Relaxed point defects in SbS2 (C2/m)

Each is one defect in a periodic cell, named by the atoms that it adds and removes. Nearby atoms may have rearranged, and its site needn't be the most stable one. Unless it was free, the lattice is the bulk crystal's, which may come from another functional.

Zr in place of one Sb atom (S32Sb15Zr, charge +3), loosely relaxed in r2SCAN+rVV10:
48
Lattice="7.6506 -5.8647 0.0539 -1.0996 1.9549 -9.6104 7.6506 9.7745 0.0539" pbc="T T T"
S 5.618 5.904 -9.059
S 5.654 1.997 -8.934
Sb 8.733 3.934 -8.939
S 5.607 10.073 -8.899
S 5.641 -2.334 -8.804
Sb 8.867 7.703 -8.773
Sb 8.976 0.198 -8.691
S 10.633 2.004 -8.183
S 10.491 5.888 -8.213
S 3.058 -0.154 -8.01
Zr 1.485 1.921 -7.962
S 3.063 3.995 -8.027
S 7.687 -2.157 -6.305
S 7.603 9.954 -6.305
S 7.556 2.017 -6.225
S 7.51 5.934 -6.186
Sb 5.653 0.002 -5.78
Sb 5.749 3.929 -5.727
Sb 5.608 7.787 -5.582
Sb 13.278 5.886 -5.49
S 2.451 1.905 -5.379
S 10.039 0.102 -5.295
S 10.047 7.706 -5.291
S 10.069 3.912 -5.239
S 4.318 1.854 -4.547
S 4.194 -1.787 -4.365
S 4.205 5.929 -4.387
S 11.852 3.974 -4.204
Sb 0.981 -0.058 -4.106
Sb 8.581 -1.952 -3.989
Sb 8.621 1.952 -3.988
Sb 8.62 5.798 -3.963
S 6.778 -0.113 -3.557
S 6.694 3.923 -3.453
S 6.818 -3.894 -3.371
S 6.792 7.933 -3.432
S 11.08 1.926 -1.461
S 3.498 3.91 -1.413
S 11.044 5.994 -1.38
S 3.43 -0.03 -0.985
Sb 5.196 5.734 -0.905
Sb 12.787 3.892 -0.833
Sb 5.084 -1.896 -0.692
Sb 5.285 1.859 -0.616
S 8.45 3.947 -0.583
S 8.44 -0.058 -0.519
S 8.481 -4.714 -0.069
S 8.473 8.582 -0.137

Zr in place of one Sb atom (S32Sb15Zr, charge +2, atomic moments summing to 0.7 μB), loosely relaxed in r2SCAN+rVV10:
48
Lattice="7.6506 -5.8647 0.0539 -1.0996 1.9549 -9.6104 7.6506 9.7745 0.0539" pbc="T T T"
S 5.65 5.833 -9.053
S 5.666 1.982 -8.954
S 5.643 -2.098 -8.859
S 5.615 9.83 -8.917
Sb 8.905 0.003 -8.786
Sb 8.901 3.896 -8.844
Sb 8.879 7.766 -8.786
Zr 1.333 1.93 -8.101
S 10.652 1.984 -8.142
S 3.031 3.96 -8.073
S 10.598 5.881 -8.141
S 3.036 -0.054 -8.012
S 7.643 -2.129 -6.316
S 7.561 9.95 -6.317
S 7.522 2.023 -6.227
S 7.493 5.918 -6.165
Sb 5.618 -0.002 -5.818
Sb 5.736 3.924 -5.722
Sb 5.575 7.783 -5.604
Sb 13.24 5.874 -5.508
S 2.388 1.935 -5.428
S 10.022 0.08 -5.302
S 10.003 7.722 -5.301
S 10.02 3.926 -5.236
S 4.252 1.846 -4.584
S 4.162 -1.799 -4.396
S 4.178 5.947 -4.369
S 11.816 3.972 -4.226
Sb 0.946 -0.032 -4.111
Sb 8.56 -1.952 -4.005
Sb 8.578 1.941 -3.987
Sb 8.592 5.815 -3.934
S 6.743 -0.096 -3.575
S 6.773 -3.891 -3.385
S 6.683 3.91 -3.443
S 6.762 7.943 -3.445
S 11.18 1.935 -1.4
S 3.519 3.88 -1.425
S 11.16 5.927 -1.343
S 3.406 -0.062 -1.034
Sb 5.293 5.804 -0.773
Sb 5.18 -1.918 -0.653
Sb 5.191 1.845 -0.711
Sb 12.948 3.894 -0.688
S 8.475 -0.055 -0.489
S 8.494 3.991 -0.535
S 8.614 -4.192 -0.084
S 8.59 8.188 -0.127

Ru in place of one Sb atom (RuS32Sb15, charge -3), relaxed in r2SCAN+rVV10:
48
Lattice="7.6506 -5.8647 0.0539 -1.0996 1.9549 -9.6104 7.6506 9.7745 0.0539" pbc="T T T"
S 5.746 1.981 -9.271
S 5.674 5.703 -9.137
S 5.938 -1.55 -9.011
S 6.047 9.364 -8.952
Sb 8.952 0.098 -8.919
Sb 1.277 1.803 -8.93
Sb 8.89 4.232 -8.863
S 3.045 3.962 -8.282
Sb 9.452 7.024 -8.267
S 3.155 0.228 -8.112
S 10.748 1.968 -8.116
S 11.694 5.867 -7.442
S 7.277 1.99 -6.254
S 7.266 5.863 -6.211
S 7.106 -2.171 -6.034
S 7.128 10.09 -5.997
Sb 5.425 8.043 -5.663
Sb 5.44 -0.124 -5.648
Sb 5.471 3.914 -5.626
S 9.782 -0.065 -5.359
S 9.868 3.935 -5.365
Ru 13.066 5.932 -5.368
S 9.846 7.846 -5.279
S 2.15 1.929 -5.248
S 4.098 -2.148 -4.488
S 11.756 4.186 -4.462
S 3.925 6.024 -4.407
S 3.994 1.933 -4.333
Sb 8.426 1.892 -4.08
Sb 8.438 5.875 -4.055
Sb 8.354 -2.017 -3.855
Sb 0.62 0.101 -3.848
S 6.564 0.04 -3.438
S 6.598 3.907 -3.442
S 6.53 7.786 -3.443
S 6.541 -3.865 -3.323
S 3.463 0 -1.501
S 3.584 4.034 -1.509
S 11.569 2.209 -1.155
Sb 5.268 1.916 -0.858
S 11.581 5.449 -0.893
S 8.555 -0.1 -0.802
Sb 5.343 -2.001 -0.694
Sb 5.389 5.844 -0.697
S 8.665 -3.751 -0.638
S 8.513 3.966 -0.628
S 8.735 7.767 -0.61
Sb 13.497 3.822 -0.231

Ru in place of one Sb atom (RuS32Sb15, charge -1), loosely relaxed in r2SCAN+rVV10:
48
Lattice="7.6506 -5.8647 0.0539 -1.0996 1.9549 -9.6104 7.6506 9.7745 0.0539" pbc="T T T"
S 5.714 -1.918 -8.992
S 5.723 1.944 -9.017
S 5.712 5.851 -9.022
S 5.731 9.694 -9.009
Sb 8.953 0.023 -8.771
Sb 1.286 1.959 -8.823
Sb 8.972 3.949 -8.75
Sb 8.972 7.825 -8.73
S 3.075 0.039 -8.157
S 3.062 3.919 -8.164
S 10.719 1.977 -8.122
S 10.784 5.898 -8.071
S 7.458 1.988 -6.19
S 7.43 5.868 -6.181
S 7.218 -2.207 -5.986
S 7.223 10.045 -5.973
Sb 5.576 -0.096 -5.599
Sb 5.613 3.932 -5.57
Sb 5.565 7.971 -5.579
S 9.924 -0.076 -5.295
S 10.027 3.92 -5.278
S 9.984 7.786 -5.315
S 2.299 1.912 -5.232
Ru 13.228 5.894 -5.249
S 4.235 -2.125 -4.48
S 11.923 4.138 -4.377
S 4.13 1.92 -4.289
S 4.071 5.904 -4.33
Sb 8.555 1.922 -4.007
Sb 8.586 5.87 -4.021
Sb 0.828 0.041 -3.883
Sb 8.509 -2.011 -3.84
S 6.684 0.014 -3.387
S 6.724 3.899 -3.379
S 6.668 7.786 -3.378
S 6.702 -3.893 -3.299
S 3.54 -0.01 -1.399
S 3.553 3.884 -1.395
S 11.236 1.992 -1.333
S 11.227 5.826 -1.313
Sb 5.307 1.921 -0.756
Sb 5.356 -1.992 -0.737
Sb 13 3.898 -0.682
Sb 5.351 5.839 -0.745
S 8.556 -3.865 -0.488
S 8.576 0.05 -0.5
S 8.572 3.96 -0.492
S 8.576 7.81 -0.503

Ru in place of one Sb atom (RuS32Sb15, charge +1), loosely relaxed in r2SCAN+rVV10:
48
Lattice="7.6506 -5.8647 0.0539 -1.0996 1.9549 -9.6104 7.6506 9.7745 0.0539" pbc="T T T"
S 5.695 -1.925 -9.021
S 5.728 1.883 -9.025
S 5.708 5.869 -9.009
S 5.726 9.739 -9.036
Sb 1.272 1.946 -8.861
Sb 8.934 0.015 -8.809
Sb 8.942 3.94 -8.813
Sb 8.921 7.813 -8.832
S 3.047 0.014 -8.175
S 3.044 3.914 -8.157
S 10.685 1.975 -8.119
S 10.713 5.893 -8.098
S 7.499 1.893 -6.173
S 7.44 6.006 -6.175
S 7.202 -2.246 -5.978
S 7.178 10.057 -5.963
Sb 5.697 -0.017 -5.624
Sb 5.567 3.905 -5.603
Sb 5.659 7.842 -5.564
S 9.937 -0.079 -5.273
S 2.327 1.929 -5.243
S 10.053 4.007 -5.228
S 10.076 7.77 -5.242
Ru 13.218 5.891 -5.123
S 4.279 -2.103 -4.434
S 4.17 1.946 -4.33
S 11.883 4.214 -4.313
S 4.098 5.808 -4.348
Sb 8.569 5.902 -3.954
Sb 0.823 0.083 -3.871
Sb 8.554 1.888 -3.926
Sb 8.545 -2.023 -3.848
S 6.714 0.047 -3.361
S 6.729 3.925 -3.425
S 6.666 7.793 -3.324
S 6.74 -3.917 -3.214
S 3.535 0.02 -1.427
S 11.211 1.967 -1.377
S 3.57 3.869 -1.414
S 11.21 5.833 -1.385
Sb 5.353 -1.985 -0.729
Sb 5.306 1.932 -0.733
Sb 12.972 3.887 -0.675
Sb 5.349 5.853 -0.724
S 8.546 7.84 -0.569
S 8.536 -3.893 -0.52
S 8.557 0.019 -0.539
S 8.53 3.936 -0.545

Ru in place of one Sb atom (RuS32Sb15, charge -2, atomic moments summing to 0.6 μB), loosely relaxed in r2SCAN+rVV10:
48
Lattice="7.6506 -5.8647 0.0539 -1.0996 1.9549 -9.6104 7.6506 9.7745 0.0539" pbc="T T T"
S 5.727 -1.906 -9.008
S 5.727 1.917 -9.023
S 5.726 5.847 -9.011
S 5.743 9.741 -9.024
Sb 8.95 0.017 -8.762
Sb 1.301 1.952 -8.843
Sb 8.987 3.961 -8.74
Sb 9.009 7.837 -8.709
S 3.087 0.037 -8.159
S 3.065 3.909 -8.157
S 10.73 1.982 -8.113
S 10.806 5.91 -8.067
S 7.441 1.986 -6.19
S 7.408 5.872 -6.19
S 7.211 -2.22 -5.977
S 7.209 10.05 -5.948
Sb 5.562 -0.127 -5.614
Sb 5.593 3.929 -5.561
Sb 5.552 7.998 -5.582
S 9.907 -0.057 -5.293
S 10.012 3.899 -5.29
S 9.956 7.782 -5.343
S 2.277 1.919 -5.228
Ru 13.222 5.89 -5.249
S 4.211 -2.153 -4.502
S 11.907 4.168 -4.376
S 4.118 1.903 -4.303
S 4.056 5.899 -4.33
Sb 8.542 1.92 -4.011
Sb 8.596 5.861 -4.049
Sb 0.835 0.028 -3.854
Sb 8.506 -2.021 -3.82
S 6.664 0.005 -3.395
S 6.71 3.907 -3.376
S 6.665 7.794 -3.382
S 6.707 -3.894 -3.276
S 3.551 0.011 -1.416
S 3.569 3.886 -1.383
S 11.237 1.969 -1.329
S 11.229 5.844 -1.32
Sb 5.379 -2.002 -0.763
Sb 5.314 1.92 -0.746
Sb 13.013 3.915 -0.695
Sb 5.35 5.853 -0.734
S 8.575 -3.864 -0.503
S 8.59 0.036 -0.49
S 8.588 3.948 -0.477
S 8.594 7.815 -0.519

Ru in place of one Sb atom (RuS32Sb15, atomic moments summing to 0.8 μB), loosely relaxed in r2SCAN+rVV10:
48
Lattice="7.6506 -5.8647 0.0539 -1.0996 1.9549 -9.6104 7.6506 9.7745 0.0539" pbc="T T T"
S 5.713 -1.914 -8.991
S 5.731 1.941 -9.012
S 5.713 5.857 -9.009
S 5.741 9.701 -9.006
Sb 8.947 0.021 -8.787
Sb 1.287 1.956 -8.84
Sb 8.977 3.949 -8.77
Sb 8.963 7.823 -8.758
S 3.058 3.921 -8.155
S 3.072 0.042 -8.148
S 10.713 1.971 -8.112
S 10.767 5.895 -8.054
S 7.456 1.933 -6.174
S 7.41 5.931 -6.165
S 7.203 -2.236 -5.984
S 7.199 10.049 -5.961
Sb 5.629 -0.049 -5.592
Sb 5.585 3.923 -5.579
Sb 5.601 7.901 -5.559
S 9.919 -0.084 -5.282
S 10.009 3.96 -5.277
S 10.003 7.776 -5.289
S 2.306 1.917 -5.229
Ru 13.234 5.892 -5.189
S 4.231 -2.129 -4.462
S 11.878 4.173 -4.364
S 4.145 1.921 -4.304
S 4.075 5.865 -4.34
Sb 8.546 1.909 -3.964
Sb 8.572 5.879 -3.981
Sb 0.823 0.057 -3.867
Sb 8.511 -2.02 -3.839
S 6.7 0.024 -3.361
S 6.721 3.9 -3.395
S 6.715 -3.907 -3.251
S 6.659 7.8 -3.345
S 3.541 -0.002 -1.409
S 3.562 3.887 -1.4
S 11.234 1.99 -1.345
S 11.23 5.831 -1.324
Sb 5.36 -1.985 -0.713
Sb 5.311 1.928 -0.737
Sb 12.989 3.896 -0.652
Sb 5.359 5.851 -0.725
S 8.546 -3.872 -0.504
S 8.574 0.054 -0.51
S 8.564 3.955 -0.498
S 8.573 7.81 -0.523

Ru in place of one Sb atom (RuS32Sb15, charge +3, atomic moments summing to 1.6 μB), loosely relaxed in r2SCAN+rVV10:
48
Lattice="7.6506 -5.8647 0.0539 -1.0996 1.9549 -9.6104 7.6506 9.7745 0.0539" pbc="T T T"
Ru 1.242 1.959 -9.254
S 5.687 -1.967 -8.995
S 5.632 1.914 -9.049
S 5.655 5.697 -9.015
Sb 8.86 7.793 -8.854
S 5.677 9.978 -8.916
Sb 8.942 -0.02 -8.688
Sb 8.882 3.855 -8.745
S 2.698 0.245 -8.358
S 2.788 3.621 -8.313
S 10.594 6.042 -8.095
S 10.715 1.941 -8.03
S 7.484 1.973 -6.16
S 7.51 -1.995 -6.149
S 7.505 5.892 -6.142
S 7.533 9.833 -6.132
Sb 5.653 -0.015 -5.587
Sb 5.658 3.947 -5.575
Sb 5.663 7.859 -5.555
Sb 13.35 5.821 -5.537
S 10.08 -0.109 -5.241
S 2.437 1.892 -5.218
S 10.051 3.926 -5.231
S 10.058 7.893 -5.175
S 4.198 -1.934 -4.277
S 4.229 1.976 -4.25
S 4.213 5.928 -4.3
S 11.835 3.927 -4.233
Sb 8.607 1.945 -3.966
Sb 8.597 -1.969 -3.928
Sb 0.946 0.017 -3.941
Sb 8.596 5.862 -3.926
S 6.765 -0.053 -3.37
S 6.783 3.888 -3.36
S 6.725 -3.921 -3.325
S 6.762 7.884 -3.334
S 3.518 -0.035 -1.519
S 3.55 3.947 -1.358
S 11.109 5.867 -1.428
S 11.199 1.903 -1.296
Sb 5.197 -2.011 -0.778
Sb 5.32 1.92 -0.712
Sb 12.916 3.887 -0.657
Sb 5.255 5.824 -0.691
S 8.501 3.789 -0.501
S 8.529 -0.051 -0.44
S 8.512 8.18 -0.402
S 8.607 -3.979 -0.322

Ru in place of one Sb atom (RuS32Sb15, charge +2, atomic moments summing to 2.3 μB), loosely relaxed in r2SCAN+rVV10:
48
Lattice="7.6506 -5.8647 0.0539 -1.0996 1.9549 -9.6104 7.6506 9.7745 0.0539" pbc="T T T"
Ru 1.256 1.95 -9.238
S 5.631 1.889 -9.056
S 5.684 -1.979 -9.016
S 5.664 5.646 -9.005
Sb 8.889 7.838 -8.855
S 5.67 9.988 -8.916
Sb 8.948 0.001 -8.694
Sb 8.896 3.895 -8.728
S 2.729 0.237 -8.373
S 2.783 3.604 -8.325
S 10.614 6.046 -8.119
S 10.73 1.927 -8.031
S 7.465 1.963 -6.175
S 7.479 5.859 -6.154
S 7.486 -1.949 -6.128
S 7.506 9.856 -6.143
Sb 5.656 0.013 -5.535
Sb 5.647 3.943 -5.533
Sb 13.326 5.854 -5.481
Sb 5.645 7.86 -5.546
S 10.075 -0.095 -5.25
S 2.422 1.909 -5.244
S 10.059 3.922 -5.242
S 10.051 7.865 -5.213
S 4.206 5.915 -4.278
S 4.175 -1.903 -4.247
S 4.196 1.987 -4.216
S 11.836 3.914 -4.206
Sb 0.957 0.002 -3.982
Sb 8.585 1.947 -3.991
Sb 8.589 5.85 -3.956
Sb 8.611 -1.968 -3.933
S 6.742 -3.915 -3.307
S 6.776 -0.003 -3.333
S 6.779 3.887 -3.336
S 6.754 7.848 -3.345
S 3.497 -0.047 -1.524
S 3.556 3.944 -1.356
S 11.107 5.877 -1.437
S 11.211 1.881 -1.285
Sb 5.237 -2.018 -0.818
Sb 5.326 1.911 -0.731
Sb 12.934 3.887 -0.683
Sb 5.258 5.823 -0.693
S 8.511 3.773 -0.49
S 8.538 -0.03 -0.436
S 8.517 8.155 -0.407
S 8.619 -3.997 -0.339

Rh in place of one Sb atom (RhS32Sb15, charge -2), relaxed in r2SCAN+rVV10:
48
Lattice="7.6506 -5.8647 0.0539 -1.0996 1.9549 -9.6104 7.6506 9.7745 0.0539" pbc="T T T"
Rh 1.31 1.994 -9.414
Sb 8.763 8.209 -9.123
S 5.63 1.875 -9.003
S 5.851 -2.128 -8.926
Sb 8.848 -0.074 -8.871
S 5.685 5.78 -8.836
Sb 8.854 4.085 -8.718
S 2.771 0.304 -8.489
S 2.711 3.687 -8.339
S 12.871 3.815 -8.298
S 10.484 6.148 -8.029
S 10.508 1.626 -7.947
S 7.546 -1.917 -6.064
S 7.488 1.953 -6.14
S 7.547 5.852 -6.146
S 7.582 9.799 -6.09
Sb 5.713 7.965 -5.716
Sb 5.719 0.024 -5.584
Sb 5.632 4.035 -5.555
Sb 13.354 5.851 -5.57
S 10.064 3.907 -5.264
S 10.073 -0.164 -5.157
S 2.393 1.961 -5.172
S 10.053 7.911 -5.161
S 4.238 -1.987 -4.303
S 4.235 2.035 -4.275
S 11.879 3.882 -4.302
S 4.239 5.943 -4.271
Sb 8.57 1.981 -3.929
Sb 8.62 5.927 -3.937
Sb 8.639 -2.002 -3.837
Sb 0.891 -0.053 -3.787
S 6.684 -3.951 -3.364
S 6.782 3.911 -3.365
S 6.725 7.804 -3.409
S 6.758 0.06 -3.35
S 3.715 0.05 -1.634
S 3.544 3.854 -1.44
S 11.322 5.788 -1.436
S 11.217 1.882 -1.19
Sb 5.294 -1.919 -0.927
S 8.846 8.178 -0.891
Sb 5.287 2 -0.729
S 8.577 -4.19 -0.587
S 8.486 0.142 -0.465
S 8.453 3.78 -0.46
Sb 13.108 3.779 -0.283
Sb 5.371 6.008 -0.317

Rh in place of one Sb atom (RhS32Sb15), loosely relaxed in r2SCAN+rVV10:
48
Lattice="7.6506 -5.8647 0.0539 -1.0996 1.9549 -9.6104 7.6506 9.7745 0.0539" pbc="T T T"
S 5.715 1.941 -9.053
S 5.678 -1.891 -9.01
S 5.688 5.838 -9.025
S 5.727 9.69 -9.007
Sb 1.272 1.952 -8.874
Sb 8.916 0.034 -8.835
Sb 8.955 3.951 -8.796
Sb 8.924 7.823 -8.77
S 3.048 0.062 -8.176
S 3.033 3.924 -8.205
S 10.677 1.962 -8.136
S 10.737 5.885 -8.076
S 7.479 1.935 -6.209
S 7.442 5.914 -6.155
S 7.222 -2.247 -6.002
S 7.217 10.047 -5.963
Sb 5.628 -0.067 -5.636
Sb 5.592 3.93 -5.615
Sb 5.597 7.917 -5.586
S 9.94 -0.124 -5.302
S 10.045 4.004 -5.277
S 10.038 7.743 -5.27
S 2.311 1.902 -5.246
Rh 13.293 5.886 -5.199
S 4.258 -2.116 -4.442
S 11.903 4.14 -4.362
S 4.157 1.924 -4.335
S 4.093 5.836 -4.349
Sb 8.523 1.905 -3.99
Sb 8.594 5.852 -3.972
Sb 8.552 -2.012 -3.884
Sb 0.818 0.027 -3.866
S 6.71 0.023 -3.404
S 6.722 3.869 -3.421
S 6.651 7.806 -3.366
S 6.735 -3.914 -3.256
S 3.513 0.001 -1.45
S 11.224 1.988 -1.37
S 3.547 3.894 -1.44
S 11.203 5.818 -1.331
Sb 5.289 1.933 -0.785
Sb 5.341 -1.968 -0.737
Sb 12.957 3.898 -0.666
Sb 5.35 5.86 -0.737
S 8.492 -3.871 -0.552
S 8.555 0.062 -0.559
S 8.538 3.972 -0.515
S 8.552 7.787 -0.536

Rh in place of one Sb atom (RhS32Sb15, charge +2), loosely relaxed in r2SCAN+rVV10:
48
Lattice="7.6506 -5.8647 0.0539 -1.0996 1.9549 -9.6104 7.6506 9.7745 0.0539" pbc="T T T"
S 5.7 1.858 -9.057
S 5.651 -1.914 -9.034
S 5.673 5.855 -8.999
S 5.683 9.795 -9.02
Sb 1.276 1.945 -8.856
Sb 8.919 0.013 -8.815
Sb 8.922 3.952 -8.811
Sb 8.91 7.798 -8.819
S 3.022 0.039 -8.162
S 10.63 1.974 -8.114
S 3.025 3.927 -8.145
S 10.694 5.888 -8.101
S 7.511 1.906 -6.188
S 7.483 5.953 -6.179
S 7.238 -2.221 -5.974
S 7.23 10.043 -5.974
Sb 5.687 -0.01 -5.62
Sb 5.603 3.911 -5.61
Sb 5.661 7.846 -5.603
S 9.962 -0.08 -5.273
S 2.344 1.913 -5.237
S 10.115 4.038 -5.21
Rh 13.291 5.895 -5.153
S 10.128 7.712 -5.22
S 4.306 -2.098 -4.393
S 4.126 5.823 -4.358
S 4.183 1.969 -4.327
S 11.94 4.153 -4.323
Sb 8.62 -2.005 -3.872
Sb 0.84 0.026 -3.875
Sb 8.534 1.881 -3.934
Sb 8.579 5.874 -3.948
S 6.732 0.058 -3.358
S 6.741 3.937 -3.41
S 6.672 7.771 -3.347
S 6.789 -3.946 -3.221
S 3.515 0.016 -1.442
S 11.198 1.962 -1.376
S 3.559 3.881 -1.426
S 11.159 5.845 -1.389
Sb 5.292 -1.965 -0.737
Sb 5.266 1.946 -0.73
Sb 12.936 3.906 -0.688
Sb 5.324 5.859 -0.711
S 8.477 -3.909 -0.534
S 8.542 0.021 -0.532
S 8.506 3.988 -0.513
S 8.519 7.846 -0.512

Rh in place of one Sb atom (RhS32Sb15, charge -4), loosely relaxed in r2SCAN+rVV10:
48
Lattice="7.6506 -5.8647 0.0539 -1.0996 1.9549 -9.6104 7.6506 9.7745 0.0539" pbc="T T T"
S 5.679 2.004 -9.151
S 5.621 5.809 -9.233
S 5.743 9.452 -8.995
S 5.643 -1.769 -8.857
Sb 8.859 -0.016 -8.791
Sb 1.343 1.873 -8.706
Sb 8.876 7.793 -8.693
Sb 9.1 3.968 -8.44
S 3.067 -0.001 -8.189
S 10.771 2.004 -8.201
S 3.138 3.871 -8.229
S 10.697 5.933 -8.194
S 7.264 1.846 -6.36
S 7.159 5.841 -6.401
S 9.896 3.901 -5.852
S 7.247 -2.189 -5.805
S 7.122 10.183 -5.81
S 9.575 7.947 -5.743
Sb 5.585 3.888 -5.644
S 9.987 -0.096 -5.439
Sb 5.415 8.235 -5.27
Sb 5.437 -0.321 -5.25
S 2.385 1.861 -5.208
Rh 5.813 -3.815 -4.753
Sb 8.719 5.89 -4.512
Sb 8.656 2.154 -4.399
S 4.055 5.871 -4.34
S 4.156 1.901 -4.154
Sb 1.105 -0.202 -4.068
S 4.467 -2.126 -3.833
Sb 8.637 -1.825 -3.756
S 12.147 4.239 -3.75
S 6.798 3.891 -3.525
S 6.83 7.656 -3.358
S 6.911 0.131 -3.307
S 7.128 -3.817 -2.912
S 3.405 -0.067 -1.366
S 11.167 2 -1.36
S 3.456 3.849 -1.404
S 11.135 5.841 -1.33
Sb 12.786 3.886 -1.123
Sb 5.247 1.886 -0.876
Sb 5.331 -2.014 -0.846
Sb 5.368 5.853 -0.844
S 8.506 4.062 -0.625
S 8.565 -0.18 -0.548
S 8.562 7.915 -0.457
S 8.502 -3.897 -0.282

Rh in place of one Sb atom (RhS32Sb15, charge -3, atomic moments summing to 0.8 μB), loosely relaxed in r2SCAN+rVV10:
48
Lattice="7.6506 -5.8647 0.0539 -1.0996 1.9549 -9.6104 7.6506 9.7745 0.0539" pbc="T T T"
S 5.737 1.964 -9.134
S 5.636 5.859 -9.137
S 5.771 9.51 -8.937
S 5.695 -1.772 -8.818
Sb 8.904 -0.015 -8.791
Sb 1.343 1.926 -8.68
Sb 8.906 7.777 -8.702
Sb 9.09 4.014 -8.619
S 10.746 2.098 -8.18
S 3.178 3.89 -8.181
S 10.677 5.883 -8.197
S 3.11 -0.002 -8.106
S 7.287 1.689 -6.328
S 7.258 6.088 -6.241
S 7.2 -2.211 -5.929
S 9.699 3.819 -5.777
S 7.262 10.041 -5.807
Sb 5.525 4.012 -5.628
Sb 5.558 -0.173 -5.547
S 9.976 -0.064 -5.437
S 10.084 7.733 -5.294
Sb 5.499 8.212 -5.267
S 2.321 1.853 -5.225
Rh 13.35 5.897 -4.929
S 4.051 5.757 -4.351
S 4.204 -2.196 -4.251
S 4.155 2.035 -4.302
Sb 8.613 2.05 -4.326
Sb 8.706 5.692 -4.309
Sb 8.545 -1.904 -3.826
Sb 0.964 0.011 -3.767
S 12.063 4.243 -3.831
S 6.722 3.87 -3.501
S 6.706 -0.06 -3.358
S 6.811 7.763 -3.24
S 7.019 -3.831 -2.958
S 11.144 2.005 -1.436
S 3.512 3.845 -1.4
S 3.458 -0.008 -1.327
Sb 12.751 3.936 -1.293
S 11.112 5.884 -1.323
Sb 5.229 1.926 -0.854
Sb 5.446 5.895 -0.761
Sb 5.439 -1.985 -0.637
S 8.575 -0.238 -0.61
S 8.488 4.181 -0.582
S 8.598 7.918 -0.405
S 8.57 -3.927 -0.235

Rh in place of one Sb atom (RhS32Sb15, charge -1, atomic moments summing to 0.8 μB), loosely relaxed in r2SCAN+rVV10:
48
Lattice="7.6506 -5.8647 0.0539 -1.0996 1.9549 -9.6104 7.6506 9.7745 0.0539" pbc="T T T"
S 5.72 -1.943 -8.955
S 5.727 1.94 -8.996
S 5.708 5.877 -9.024
S 5.719 9.723 -9.013
Sb 1.284 1.964 -8.805
Sb 8.944 3.956 -8.779
Sb 8.951 0.026 -8.733
Sb 8.959 7.828 -8.743
S 3.074 0.009 -8.138
S 10.716 2.014 -8.127
S 3.077 3.929 -8.142
S 10.727 5.899 -8.101
S 7.456 1.97 -6.174
S 7.408 5.902 -6.172
S 7.245 -2.206 -5.99
S 7.238 10.021 -5.982
Sb 5.589 -0.108 -5.612
Sb 5.592 3.924 -5.558
Sb 5.562 7.973 -5.577
S 9.934 -0.058 -5.275
S 10.023 3.934 -5.29
Rh 13.261 5.893 -5.267
S 10.014 7.732 -5.342
S 2.296 1.928 -5.245
S 4.23 -2.155 -4.495
S 11.897 4.184 -4.386
S 4.125 1.913 -4.299
S 4.083 5.883 -4.316
Sb 8.531 1.9 -3.978
Sb 8.61 5.859 -4.034
Sb 0.806 0.053 -3.865
Sb 8.52 -2.042 -3.839
S 6.676 -0.002 -3.384
S 6.716 3.899 -3.378
S 6.659 7.825 -3.372
S 6.787 -3.925 -3.155
S 3.549 -0.006 -1.375
S 11.216 1.989 -1.353
S 3.549 3.879 -1.366
S 11.226 5.856 -1.317
Sb 5.375 -2 -0.701
Sb 5.307 1.924 -0.736
Sb 12.994 3.899 -0.687
Sb 5.347 5.851 -0.746
S 8.566 0.009 -0.501
S 8.555 3.972 -0.516
S 8.561 7.873 -0.512
S 8.581 -3.874 -0.422

Rh in place of one Sb atom (RhS32Sb15, charge +1, atomic moments summing to 0.7 μB), loosely relaxed in r2SCAN+rVV10:
48
Lattice="7.6506 -5.8647 0.0539 -1.0996 1.9549 -9.6104 7.6506 9.7745 0.0539" pbc="T T T"
S 5.714 1.919 -9.053
S 5.674 -1.895 -9.013
S 5.686 5.849 -9.014
S 5.72 9.719 -9.009
Sb 1.267 1.951 -8.87
Sb 8.909 0.027 -8.841
Sb 8.942 3.948 -8.811
Sb 8.907 7.814 -8.801
S 3.035 0.052 -8.177
S 3.025 3.923 -8.186
S 10.658 1.962 -8.125
S 10.714 5.884 -8.082
S 7.492 1.914 -6.191
S 7.457 5.939 -6.165
S 7.216 -2.245 -5.981
S 7.208 10.048 -5.956
Sb 5.656 -0.038 -5.63
Sb 5.594 3.92 -5.617
Sb 5.629 7.867 -5.589
S 9.939 -0.113 -5.287
S 2.317 1.909 -5.235
S 10.07 4.025 -5.238
Rh 13.283 5.888 -5.166
S 10.072 7.732 -5.233
S 4.276 -2.109 -4.419
S 4.098 5.823 -4.358
S 4.165 1.943 -4.334
S 11.912 4.147 -4.345
Sb 8.572 5.867 -3.951
Sb 8.57 -2.01 -3.866
Sb 0.815 0.036 -3.853
Sb 8.522 1.888 -3.948
S 6.71 0.044 -3.379
S 6.723 3.892 -3.417
S 6.65 7.787 -3.348
S 6.75 -3.927 -3.229
S 3.517 0.008 -1.444
S 11.218 1.984 -1.375
S 3.55 3.892 -1.441
S 11.195 5.823 -1.355
Sb 5.286 1.939 -0.763
Sb 5.336 -1.97 -0.733
Sb 12.958 3.898 -0.66
Sb 5.346 5.862 -0.719
S 8.483 -3.888 -0.554
S 8.547 0.049 -0.56
S 8.524 3.968 -0.524
S 8.539 7.804 -0.542
